Relaxed structures from a DFT study of the Si adatom on Si-terminated ThSi2-type LaSi2(101)

They can include metastable forms and reference structures, such as a clean host or a free molecule. Learned potentials proposed many of the starting structures, and made any amorphous part.

A slab (La25Si61), relaxed in r2SCAN with the first 35 atoms held:
86
Lattice="10.941 -7.189 0 10.941 7.189 0 0 0 26" pbc="T T F"
La 2.188 -0.597 6.5
La 6.565 -0.597 6.5
La 10.941 -0.597 6.5
La 15.317 -0.597 6.5
La 19.694 -0.597 6.5
Si 10.941 -5.637 7.187
Si 4.376 1.552 7.187
Si 8.753 1.552 7.187
Si 13.129 1.552 7.187
Si 17.506 1.552 7.187
Si 6.565 -3.413 7.898
Si 10.941 -3.413 7.898
Si 15.317 -3.413 7.898
Si 8.753 3.776 7.898
Si 13.129 3.776 7.898
Si 4.376 -2.376 8.229
Si 8.753 -2.376 8.229
Si 13.129 -2.376 8.229
Si 17.506 -2.376 8.229
Si 10.941 4.814 8.229
Si 4.376 -0.151 8.94
Si 8.753 -0.151 8.94
Si 13.129 -0.151 8.94
Si 17.506 -0.151 8.94
Si 10.941 7.038 8.94
La 8.753 -5.191 9.627
La 13.129 -5.191 9.627
La 6.565 1.998 9.627
La 10.941 1.998 9.627
La 15.317 1.998 9.627
La 6.565 -1.929 10.669
La 10.941 -1.929 10.669
La 15.317 -1.929 10.669
La 8.753 5.26 10.669
La 13.129 5.26 10.669
Si 10.943 -6.912 11.293
Si 4.379 0.27 11.307
Si 8.767 0.266 11.338
Si 13.113 0.278 11.342
Si 17.497 0.303 11.296
Si 10.941 -4.692 12.018
Si 4.37 2.489 12.038
Si 8.759 2.48 12.062
Si 13.126 2.492 12.091
Si 17.519 2.522 12.057
Si 13.135 -3.679 12.401
Si 8.762 -3.639 12.398
Si 6.551 3.5 12.383
Si 10.934 3.496 12.4
Si 15.322 3.5 12.416
Si 4.389 -1.471 13.05
Si 17.473 -1.449 12.989
Si 10.935 5.729 13.027
Si 13.143 -1.458 13.09
Si 8.803 -1.419 13.124
La 2.194 0.692 13.617
La 19.684 0.727 13.597
La 6.563 0.717 13.688
La 15.345 0.725 13.691
La 10.984 0.766 13.93
La 10.954 -3.26 14.817
La 8.708 4.128 14.753
La 15.336 -3.215 14.873
La 6.651 -3.111 14.888
La 13.037 4.035 14.874
Si 17.523 -1.077 15.412
Si 4.306 -1.159 15.484
Si 13.184 -1.161 15.503
Si 10.914 6.124 15.459
Si 8.799 -1.006 15.602
Si 10.944 -6.013 15.928
Si 4.355 1.113 15.897
Si 17.525 1.19 15.896
Si 13.52 1.15 16.057
Si 8.571 1.298 16.085
Si 8.749 -5.225 16.62
Si 2.129 -0.491 16.616
Si 19.644 -0.434 16.607
Si 13.139 -5.29 16.69
Si 10.993 -1.073 16.727
Si 15.355 -0.662 16.666
Si 6.46 -0.55 16.657
Si 10.298 2.727 16.723
Si 6.404 1.817 16.924
Si 15.568 1.648 17.187
Si 11.611 1.029 17.349

A slab (La25Si61), relaxed in r2SCAN with the first 35 atoms held:
86
Lattice="10.941 -7.189 0 10.941 7.189 0 0 0 26" pbc="T T F"
La 2.188 -0.597 6.5
La 6.565 -0.597 6.5
La 10.941 -0.597 6.5
La 15.317 -0.597 6.5
La 19.694 -0.597 6.5
Si 10.941 -5.637 7.187
Si 4.376 1.552 7.187
Si 8.753 1.552 7.187
Si 13.129 1.552 7.187
Si 17.506 1.552 7.187
Si 6.565 -3.413 7.898
Si 10.941 -3.413 7.898
Si 15.317 -3.413 7.898
Si 8.753 3.776 7.898
Si 13.129 3.776 7.898
Si 4.376 -2.376 8.229
Si 8.753 -2.376 8.229
Si 13.129 -2.376 8.229
Si 17.506 -2.376 8.229
Si 10.941 4.814 8.229
Si 4.376 -0.151 8.94
Si 8.753 -0.151 8.94
Si 13.129 -0.151 8.94
Si 17.506 -0.151 8.94
Si 10.941 7.038 8.94
La 8.753 -5.191 9.627
La 13.129 -5.191 9.627
La 6.565 1.998 9.627
La 10.941 1.998 9.627
La 15.317 1.998 9.627
La 6.565 -1.929 10.669
La 10.941 -1.929 10.669
La 15.317 -1.929 10.669
La 8.753 5.26 10.669
La 13.129 5.26 10.669
Si 10.955 -6.923 11.338
Si 4.36 0.278 11.343
Si 8.744 0.303 11.296
Si 13.132 0.277 11.293
Si 17.509 0.27 11.307
Si 13.129 2.498 12.018
Si 17.5 2.489 12.038
Si 10.947 -4.709 12.062
Si 4.373 2.492 12.091
Si 8.766 2.522 12.056
Si 8.739 -3.688 12.382
Si 13.123 -3.693 12.4
Si 6.57 3.5 12.416
Si 15.322 3.511 12.401
Si 10.95 3.55 12.398
Si 13.123 -1.46 13.027
Si 17.518 -1.471 13.049
Si 8.721 -1.449 12.989
Si 4.39 -1.458 13.091
Si 10.989 5.771 13.123
La 10.932 0.728 13.597
La 15.322 0.692 13.617
La 6.593 0.725 13.691
La 19.691 0.718 13.688
La 2.229 0.767 13.929
La 10.896 -3.061 14.752
La 13.141 3.929 14.815
La 6.583 -3.213 14.872
La 15.225 -3.154 14.874
La 8.838 4.078 14.888
Si 8.772 -1.077 15.413
Si 4.433 -1.161 15.503
Si 17.434 -1.159 15.482
Si 13.101 -1.066 15.46
Si 10.985 6.183 15.603
Si 17.484 1.113 15.897
Si 8.774 1.19 15.895
Si 13.133 1.176 15.925
Si 10.756 -5.892 16.089
Si 4.769 1.15 16.057
Si 15.258 -0.493 16.615
Si 10.895 -0.434 16.608
Si 10.94 1.964 16.621
Si 12.481 -4.46 16.725
Si 2.24 -1.073 16.725
Si 6.606 -0.66 16.665
Si 19.588 -0.552 16.656
Si 15.327 1.897 16.694
Si 8.589 -5.375 16.93
Si 6.818 1.651 17.185
Si 2.855 1.032 17.34

A slab (La25Si61), relaxed in r2SCAN with the first 35 atoms held:
86
Lattice="10.941 -7.189 0 10.941 7.189 0 0 0 26" pbc="T T F"
La 2.188 -0.597 6.5
La 6.565 -0.597 6.5
La 10.941 -0.597 6.5
La 15.317 -0.597 6.5
La 19.694 -0.597 6.5
Si 10.941 -5.637 7.187
Si 4.376 1.552 7.187
Si 8.753 1.552 7.187
Si 13.129 1.552 7.187
Si 17.506 1.552 7.187
Si 6.565 -3.413 7.898
Si 10.941 -3.413 7.898
Si 15.317 -3.413 7.898
Si 8.753 3.776 7.898
Si 13.129 3.776 7.898
Si 4.376 -2.376 8.229
Si 8.753 -2.376 8.229
Si 13.129 -2.376 8.229
Si 17.506 -2.376 8.229
Si 10.941 4.814 8.229
Si 4.376 -0.151 8.94
Si 8.753 -0.151 8.94
Si 13.129 -0.151 8.94
Si 17.506 -0.151 8.94
Si 10.941 7.038 8.94
La 8.753 -5.191 9.627
La 13.129 -5.191 9.627
La 6.565 1.998 9.627
La 10.941 1.998 9.627
La 15.317 1.998 9.627
La 6.565 -1.929 10.669
La 10.941 -1.929 10.669
La 15.317 -1.929 10.669
La 8.753 5.26 10.669
La 13.129 5.26 10.669
Si 10.927 -6.899 11.303
Si 4.388 0.269 11.318
Si 8.751 0.28 11.308
Si 13.13 0.29 11.302
Si 17.507 0.288 11.31
Si 4.387 2.5 12.037
Si 10.932 -4.688 12.065
Si 8.744 2.496 12.059
Si 13.128 2.512 12.063
Si 17.503 2.507 12.062
Si 8.744 -3.683 12.415
Si 13.134 -3.681 12.378
Si 6.563 3.499 12.428
Si 10.929 3.499 12.417
Si 15.319 3.514 12.425
Si 13.134 -1.466 13.038
Si 17.516 -1.458 13.037
Si 10.93 5.732 13.033
Si 4.358 -1.458 13.107
Si 8.747 -1.463 13.054
La 2.166 0.714 13.601
La 10.94 0.692 13.64
La 15.325 0.697 13.642
La 6.559 0.694 13.672
La 19.701 0.711 13.676
La 6.563 -3.18 14.933
La 10.985 -3.194 14.887
La 15.281 -3.2 14.878
La 8.736 3.997 14.936
La 13.121 4.008 14.893
Si 10.884 6.119 15.423
Si 8.809 -1.115 15.492
Si 13.119 -1.077 15.472
Si 17.444 -1.109 15.466
Si 4.428 -1.076 15.594
Si 8.77 1.155 15.92
Si 13.128 1.183 15.93
Si 17.476 1.155 15.906
Si 4.473 1.189 15.961
Si 10.869 -6.022 16.129
Si 13.2 -5.122 16.439
Si 2.14 -0.4 16.523
Si 6.7 -0.48 16.683
Si 10.969 -0.461 16.666
Si 15.268 -0.468 16.661
Si 19.544 -0.476 16.681
Si 10.942 1.933 16.689
Si 15.305 1.927 16.7
Si 8.611 -5.266 16.784
Si 6.646 1.909 16.774
Si 12.065 -6.26 18.244

A slab (La25Si61), relaxed in r2SCAN with the first 35 atoms held:
86
Lattice="10.941 -7.189 0 10.941 7.189 0 0 0 26" pbc="T T F"
La 2.188 -0.597 6.5
La 6.565 -0.597 6.5
La 10.941 -0.597 6.5
La 15.317 -0.597 6.5
La 19.694 -0.597 6.5
Si 10.941 -5.637 7.187
Si 4.376 1.552 7.187
Si 8.753 1.552 7.187
Si 13.129 1.552 7.187
Si 17.506 1.552 7.187
Si 6.565 -3.413 7.898
Si 10.941 -3.413 7.898
Si 15.317 -3.413 7.898
Si 8.753 3.776 7.898
Si 13.129 3.776 7.898
Si 4.376 -2.376 8.229
Si 8.753 -2.376 8.229
Si 13.129 -2.376 8.229
Si 17.506 -2.376 8.229
Si 10.941 4.814 8.229
Si 4.376 -0.151 8.94
Si 8.753 -0.151 8.94
Si 13.129 -0.151 8.94
Si 17.506 -0.151 8.94
Si 10.941 7.038 8.94
La 8.753 -5.191 9.627
La 13.129 -5.191 9.627
La 6.565 1.998 9.627
La 10.941 1.998 9.627
La 15.317 1.998 9.627
La 6.565 -1.929 10.669
La 10.941 -1.929 10.669
La 15.317 -1.929 10.669
La 8.753 5.26 10.669
La 13.129 5.26 10.669
Si 10.929 -6.92 11.318
Si 4.39 0.291 11.303
Si 8.751 0.287 11.31
Si 13.128 0.29 11.302
Si 17.508 0.279 11.308
Si 10.93 -4.69 12.037
Si 4.386 2.501 12.065
Si 8.756 2.507 12.061
Si 13.131 2.512 12.063
Si 17.515 2.497 12.06
Si 8.755 -3.69 12.427
Si 13.124 -3.681 12.378
Si 6.574 3.506 12.414
Si 10.94 3.514 12.425
Si 15.33 3.498 12.418
Si 4.388 -1.458 13.033
Si 8.742 -1.458 13.038
Si 13.123 -1.467 13.039
Si 17.512 -1.463 13.054
Si 10.959 5.731 13.107
La 2.21 0.713 13.601
La 10.933 0.697 13.643
La 15.319 0.691 13.64
La 6.557 0.711 13.677
La 19.7 0.695 13.672
La 6.582 -3.193 14.937
La 10.977 -3.2 14.879
La 15.273 -3.192 14.886
La 8.755 4.009 14.931
La 13.138 4.007 14.893
Si 4.431 -1.071 15.422
Si 8.813 -1.109 15.467
Si 13.138 -1.077 15.472
Si 17.45 -1.115 15.493
Si 10.889 6.112 15.596
Si 8.779 1.155 15.906
Si 13.13 1.183 15.93
Si 17.489 1.154 15.921
Si 10.847 -6.001 15.961
Si 4.448 1.167 16.124
Si 13.06 -5.12 16.437
Si 2.237 -0.4 16.524
Si 6.717 -0.474 16.684
Si 10.992 -0.469 16.661
Si 15.291 -0.461 16.666
Si 19.56 -0.481 16.684
Si 10.953 1.926 16.699
Si 15.316 1.933 16.688
Si 8.673 -5.28 16.773
Si 6.703 1.925 16.784
Si 3.254 0.93 18.242

A slab (La25Si61), relaxed in r2SCAN with the first 35 atoms held:
86
Lattice="10.941 -7.189 0 10.941 7.189 0 0 0 26" pbc="T T F"
La 2.188 -0.597 6.5
La 6.565 -0.597 6.5
La 10.941 -0.597 6.5
La 15.317 -0.597 6.5
La 19.694 -0.597 6.5
Si 10.941 -5.637 7.187
Si 4.376 1.552 7.187
Si 8.753 1.552 7.187
Si 13.129 1.552 7.187
Si 17.506 1.552 7.187
Si 6.565 -3.413 7.898
Si 10.941 -3.413 7.898
Si 15.317 -3.413 7.898
Si 8.753 3.776 7.898
Si 13.129 3.776 7.898
Si 4.376 -2.376 8.229
Si 8.753 -2.376 8.229
Si 13.129 -2.376 8.229
Si 17.506 -2.376 8.229
Si 10.941 4.814 8.229
Si 4.376 -0.151 8.94
Si 8.753 -0.151 8.94
Si 13.129 -0.151 8.94
Si 17.506 -0.151 8.94
Si 10.941 7.038 8.94
La 8.753 -5.191 9.627
La 13.129 -5.191 9.627
La 6.565 1.998 9.627
La 10.941 1.998 9.627
La 15.317 1.998 9.627
La 6.565 -1.929 10.669
La 10.941 -1.929 10.669
La 15.317 -1.929 10.669
La 8.753 5.26 10.669
La 13.129 5.26 10.669
Si 10.927 -6.923 11.338
Si 4.374 0.27 11.308
Si 8.75 0.277 11.293
Si 13.138 0.303 11.296
Si 17.522 0.278 11.343
Si 4.383 2.49 12.038
Si 8.753 2.498 12.018
Si 10.935 -4.708 12.062
Si 13.116 2.521 12.056
Si 17.508 2.491 12.091
Si 8.759 -3.692 12.399
Si 13.143 -3.688 12.382
Si 6.56 3.511 12.402
Si 15.312 3.499 12.416
Si 10.932 3.55 12.397
Si 4.364 -1.471 13.049
Si 8.757 -1.46 13.028
Si 13.162 -1.449 12.989
Si 17.493 -1.457 13.092
Si 10.893 5.771 13.123
La 6.559 0.693 13.618
La 10.95 0.727 13.596
La 2.191 0.719 13.688
La 15.29 0.726 13.692
La 19.654 0.768 13.93
La 10.985 -3.06 14.75
La 8.745 3.93 14.815
La 6.655 -3.154 14.873
La 15.297 -3.211 14.871
La 13.042 4.077 14.888
Si 13.108 -1.076 15.414
Si 4.446 -1.16 15.482
Si 17.449 -1.162 15.505
Si 8.781 -1.067 15.462
Si 10.898 6.186 15.602
Si 4.399 1.114 15.896
Si 8.744 1.176 15.925
Si 13.109 1.19 15.896
Si 11.127 -5.888 16.086
Si 17.117 1.148 16.058
Si 6.622 -0.496 16.615
Si 10.989 -0.432 16.608
Si 10.94 1.966 16.612
Si 9.406 -4.456 16.731
Si 19.645 -1.074 16.727
Si 15.277 -0.66 16.663
Si 2.29 -0.553 16.656
Si 6.553 1.893 16.706
Si 13.294 -5.376 16.931
Si 15.068 1.651 17.183
Si 19.032 1.032 17.338

A slab (La25Si61), relaxed in r2SCAN with the first 35 atoms held:
86
Lattice="10.941 -7.189 0 10.941 7.189 0 0 0 26" pbc="T T F"
La 2.188 -0.597 6.5
La 6.565 -0.597 6.5
La 10.941 -0.597 6.5
La 15.317 -0.597 6.5
La 19.694 -0.597 6.5
Si 10.941 -5.637 7.187
Si 4.376 1.552 7.187
Si 8.753 1.552 7.187
Si 13.129 1.552 7.187
Si 17.506 1.552 7.187
Si 6.565 -3.413 7.898
Si 10.941 -3.413 7.898
Si 15.317 -3.413 7.898
Si 8.753 3.776 7.898
Si 13.129 3.776 7.898
Si 4.376 -2.376 8.229
Si 8.753 -2.376 8.229
Si 13.129 -2.376 8.229
Si 17.506 -2.376 8.229
Si 10.941 4.814 8.229
Si 4.376 -0.151 8.94
Si 8.753 -0.151 8.94
Si 13.129 -0.151 8.94
Si 17.506 -0.151 8.94
Si 10.941 7.038 8.94
La 8.753 -5.191 9.627
La 13.129 -5.191 9.627
La 6.565 1.998 9.627
La 10.941 1.998 9.627
La 15.317 1.998 9.627
La 6.565 -1.929 10.669
La 10.941 -1.929 10.669
La 15.317 -1.929 10.669
La 8.753 5.26 10.669
La 13.129 5.26 10.669
Si 10.932 -6.911 11.316
Si 4.399 0.295 11.305
Si 8.745 0.28 11.323
Si 13.111 0.28 11.306
Si 17.517 0.263 11.298
Si 10.921 -4.678 12.047
Si 17.514 2.476 12.017
Si 4.39 2.498 12.099
Si 8.755 2.502 12.08
Si 13.122 2.497 12.059
Si 8.745 -3.666 12.411
Si 13.12 -3.672 12.375
Si 6.575 3.515 12.387
Si 10.953 3.522 12.427
Si 15.32 3.485 12.377
Si 4.379 -1.472 13.038
Si 13.105 -1.464 13.05
Si 17.519 -1.466 13.066
Si 8.723 -1.44 13.083
Si 10.969 5.744 13.099
La 2.191 0.724 13.567
La 15.311 0.676 13.605
La 6.562 0.718 13.74
La 10.898 0.712 13.68
La 19.731 0.719 13.672
La 6.504 -3.265 14.815
La 15.335 -3.197 14.932
La 10.898 -3.111 14.9
La 13.161 3.984 14.891
La 8.769 4.098 14.905
Si 4.411 -0.937 15.329
Si 13.153 -1.091 15.478
Si 17.453 -1.075 15.486
Si 8.638 -1.042 15.581
Si 10.96 6.145 15.613
Si 13.08 1.173 15.942
Si 17.534 1.176 15.935
Si 10.903 -5.954 16.014
Si 8.709 1.216 16.098
Si 13.141 -5.153 16.348
Si 2.303 -0.364 16.457
Si 15.306 1.968 16.548
Si 6.748 2.503 16.469
Si 15.3 -0.434 16.622
Si 6.405 -1.052 16.731
Si 11.009 -0.492 16.654
Si 19.585 -0.467 16.653
Si 8.721 -5.279 16.807
Si 10.913 1.89 16.777
Si 5.159 0.915 16.923
Si 3.161 0.973 18.281

A slab (La25Si61), relaxed in r2SCAN with the first 35 atoms held:
86
Lattice="10.941 -7.189 0 10.941 7.189 0 0 0 26" pbc="T T F"
La 2.188 -0.597 6.5
La 6.565 -0.597 6.5
La 10.941 -0.597 6.5
La 15.317 -0.597 6.5
La 19.694 -0.597 6.5
Si 10.941 -5.637 7.187
Si 4.376 1.552 7.187
Si 8.753 1.552 7.187
Si 13.129 1.552 7.187
Si 17.506 1.552 7.187
Si 6.565 -3.413 7.898
Si 10.941 -3.413 7.898
Si 15.317 -3.413 7.898
Si 8.753 3.776 7.898
Si 13.129 3.776 7.898
Si 4.376 -2.376 8.229
Si 8.753 -2.376 8.229
Si 13.129 -2.376 8.229
Si 17.506 -2.376 8.229
Si 10.941 4.814 8.229
Si 4.376 -0.151 8.94
Si 8.753 -0.151 8.94
Si 13.129 -0.151 8.94
Si 17.506 -0.151 8.94
Si 10.941 7.038 8.94
La 8.753 -5.191 9.627
La 13.129 -5.191 9.627
La 6.565 1.998 9.627
La 10.941 1.998 9.627
La 15.317 1.998 9.627
La 6.565 -1.929 10.669
La 10.941 -1.929 10.669
La 15.317 -1.929 10.669
La 8.753 5.26 10.669
La 13.129 5.26 10.669
Si 10.943 -6.909 11.308
Si 4.365 0.269 11.318
Si 8.766 0.291 11.303
Si 13.128 0.287 11.31
Si 17.504 0.29 11.302
Si 4.366 2.499 12.037
Si 10.95 -4.692 12.059
Si 8.762 2.5 12.066
Si 13.132 2.507 12.061
Si 17.507 2.512 12.063
Si 8.765 -3.69 12.418
Si 13.132 -3.69 12.427
Si 6.56 3.508 12.379
Si 10.95 3.506 12.414
Si 15.316 3.515 12.425
Si 8.763 -1.457 13.033
Si 13.12 -1.458 13.038
Si 17.5 -1.467 13.039
Si 4.394 -1.458 13.107
Si 10.947 5.726 13.054
La 6.587 0.713 13.602
La 15.31 0.698 13.643
La 19.695 0.692 13.64
La 2.193 0.695 13.672
La 10.934 0.711 13.675
La 6.572 -3.18 14.891
La 10.959 -3.192 14.935
La 15.351 -3.2 14.88
La 8.711 3.995 14.889
La 13.129 4.009 14.931
Si 8.809 -1.071 15.422
Si 13.188 -1.108 15.467
Si 17.515 -1.079 15.471
Si 10.886 6.075 15.492
Si 4.322 -1.077 15.595
Si 10.921 -6.033 15.919
Si 13.159 1.156 15.905
Si 17.507 1.181 15.928
Si 4.279 1.187 15.961
Si 8.821 1.166 16.127
Si 6.492 2.067 16.441
Si 6.613 -0.402 16.524
Si 8.749 -5.257 16.694
Si 2.054 -0.479 16.682
Si 11.088 -0.474 16.68
Si 15.366 -0.471 16.66
Si 19.666 -0.462 16.666
Si 15.331 1.924 16.703
Si 13.046 -5.277 16.77
Si 11.08 1.925 16.778
Si 7.629 0.927 18.244

A slab (La25Si61), relaxed in r2SCAN with the first 35 atoms held:
86
Lattice="10.941 -7.189 0 10.941 7.189 0 0 0 26" pbc="T T F"
La 2.188 -0.597 6.5
La 6.565 -0.597 6.5
La 10.941 -0.597 6.5
La 15.317 -0.597 6.5
La 19.694 -0.597 6.5
Si 10.941 -5.637 7.187
Si 4.376 1.552 7.187
Si 8.753 1.552 7.187
Si 13.129 1.552 7.187
Si 17.506 1.552 7.187
Si 6.565 -3.413 7.898
Si 10.941 -3.413 7.898
Si 15.317 -3.413 7.898
Si 8.753 3.776 7.898
Si 13.129 3.776 7.898
Si 4.376 -2.376 8.229
Si 8.753 -2.376 8.229
Si 13.129 -2.376 8.229
Si 17.506 -2.376 8.229
Si 10.941 4.814 8.229
Si 4.376 -0.151 8.94
Si 8.753 -0.151 8.94
Si 13.129 -0.151 8.94
Si 17.506 -0.151 8.94
Si 10.941 7.038 8.94
La 8.753 -5.191 9.627
La 13.129 -5.191 9.627
La 6.565 1.998 9.627
La 10.941 1.998 9.627
La 15.317 1.998 9.627
La 6.565 -1.929 10.669
La 10.941 -1.929 10.669
La 15.317 -1.929 10.669
La 8.753 5.26 10.669
La 13.129 5.26 10.669
Si 10.944 -6.912 11.293
Si 4.379 0.27 11.308
Si 8.767 0.266 11.338
Si 13.113 0.278 11.342
Si 17.497 0.303 11.296
Si 10.94 -4.692 12.018
Si 4.37 2.489 12.037
Si 8.759 2.481 12.062
Si 13.126 2.492 12.091
Si 17.519 2.521 12.056
Si 13.134 -3.678 12.401
Si 8.761 -3.639 12.397
Si 6.551 3.501 12.382
Si 10.935 3.497 12.4
Si 15.323 3.499 12.416
Si 4.389 -1.471 13.049
Si 17.473 -1.449 12.989
Si 10.936 5.729 13.027
Si 13.143 -1.458 13.091
Si 8.801 -1.419 13.123
La 2.194 0.693 13.617
La 19.685 0.727 13.597
La 6.562 0.719 13.688
La 15.345 0.725 13.692
La 10.982 0.767 13.93
La 10.951 -3.261 14.815
La 8.709 4.128 14.752
La 15.336 -3.212 14.871
La 6.651 -3.112 14.888
La 13.037 4.036 14.873
Si 17.525 -1.077 15.414
Si 4.306 -1.16 15.482
Si 13.184 -1.162 15.503
Si 10.913 6.124 15.46
Si 8.796 -1.006 15.601
Si 10.947 -6.012 15.927
Si 4.356 1.113 15.896
Si 17.525 1.19 15.896
Si 13.518 1.15 16.058
Si 8.568 1.298 16.085
Si 8.751 -5.224 16.615
Si 2.131 -0.495 16.615
Si 19.645 -0.433 16.608
Si 13.141 -5.294 16.699
Si 10.991 -1.073 16.724
Si 15.356 -0.661 16.665
Si 6.461 -0.554 16.655
Si 10.294 2.728 16.724
Si 6.402 1.812 16.932
Si 15.567 1.65 17.186
Si 11.607 1.03 17.345

A slab (La25Si61), relaxed in r2SCAN with the first 35 atoms held:
86
Lattice="10.941 -7.189 0 10.941 7.189 0 0 0 26" pbc="T T F"
La 2.188 -0.597 6.5
La 6.565 -0.597 6.5
La 10.941 -0.597 6.5
La 15.317 -0.597 6.5
La 19.694 -0.597 6.5
Si 10.941 -5.637 7.187
Si 4.376 1.552 7.187
Si 8.753 1.552 7.187
Si 13.129 1.552 7.187
Si 17.506 1.552 7.187
Si 6.565 -3.413 7.898
Si 10.941 -3.413 7.898
Si 15.317 -3.413 7.898
Si 8.753 3.776 7.898
Si 13.129 3.776 7.898
Si 4.376 -2.376 8.229
Si 8.753 -2.376 8.229
Si 13.129 -2.376 8.229
Si 17.506 -2.376 8.229
Si 10.941 4.814 8.229
Si 4.376 -0.151 8.94
Si 8.753 -0.151 8.94
Si 13.129 -0.151 8.94
Si 17.506 -0.151 8.94
Si 10.941 7.038 8.94
La 8.753 -5.191 9.627
La 13.129 -5.191 9.627
La 6.565 1.998 9.627
La 10.941 1.998 9.627
La 15.317 1.998 9.627
La 6.565 -1.929 10.669
La 10.941 -1.929 10.669
La 15.317 -1.929 10.669
La 8.753 5.26 10.669
La 13.129 5.26 10.669
Si 10.942 -6.899 11.302
Si 4.378 0.287 11.31
Si 8.739 0.29 11.303
Si 13.14 0.269 11.318
Si 17.503 0.279 11.308
Si 13.14 2.499 12.037
Si 10.94 -4.677 12.062
Si 4.373 2.507 12.062
Si 8.744 2.5 12.066
Si 17.497 2.497 12.059
Si 8.741 -3.69 12.418
Si 13.131 -3.675 12.425
Si 6.556 3.506 12.414
Si 10.946 3.508 12.379
Si 15.315 3.499 12.427
Si 4.386 -1.458 13.038
Si 8.743 -1.457 13.033
Si 10.947 5.722 13.039
Si 13.111 -1.458 13.107
Si 17.5 -1.464 13.055
La 2.195 0.697 13.643
La 10.919 0.713 13.601
La 19.693 0.692 13.64
La 6.572 0.711 13.675
La 15.312 0.694 13.671
La 6.547 -3.192 14.934
La 10.933 -3.181 14.892
La 15.319 -3.181 14.931
La 8.794 3.995 14.889
La 13.095 3.989 14.88
Si 8.695 -1.072 15.423
Si 4.317 -1.109 15.468
Si 17.561 -1.114 15.493
Si 10.931 6.109 15.471
Si 13.183 -1.077 15.594
Si 10.94 -6.008 15.928
Si 4.347 1.155 15.905
Si 17.524 1.156 15.918
Si 13.225 1.188 15.96
Si 8.684 1.166 16.126
Si 11.013 2.066 16.442
Si 10.892 -0.401 16.524
Si 8.756 -5.259 16.694
Si 13.116 -5.265 16.703
Si 2.137 -0.471 16.66
Si 6.415 -0.473 16.68
Si 15.452 -0.479 16.682
Si 19.721 -0.463 16.665
Si 6.425 1.926 16.777
Si 15.399 1.911 16.77
Si 9.874 0.925 18.245
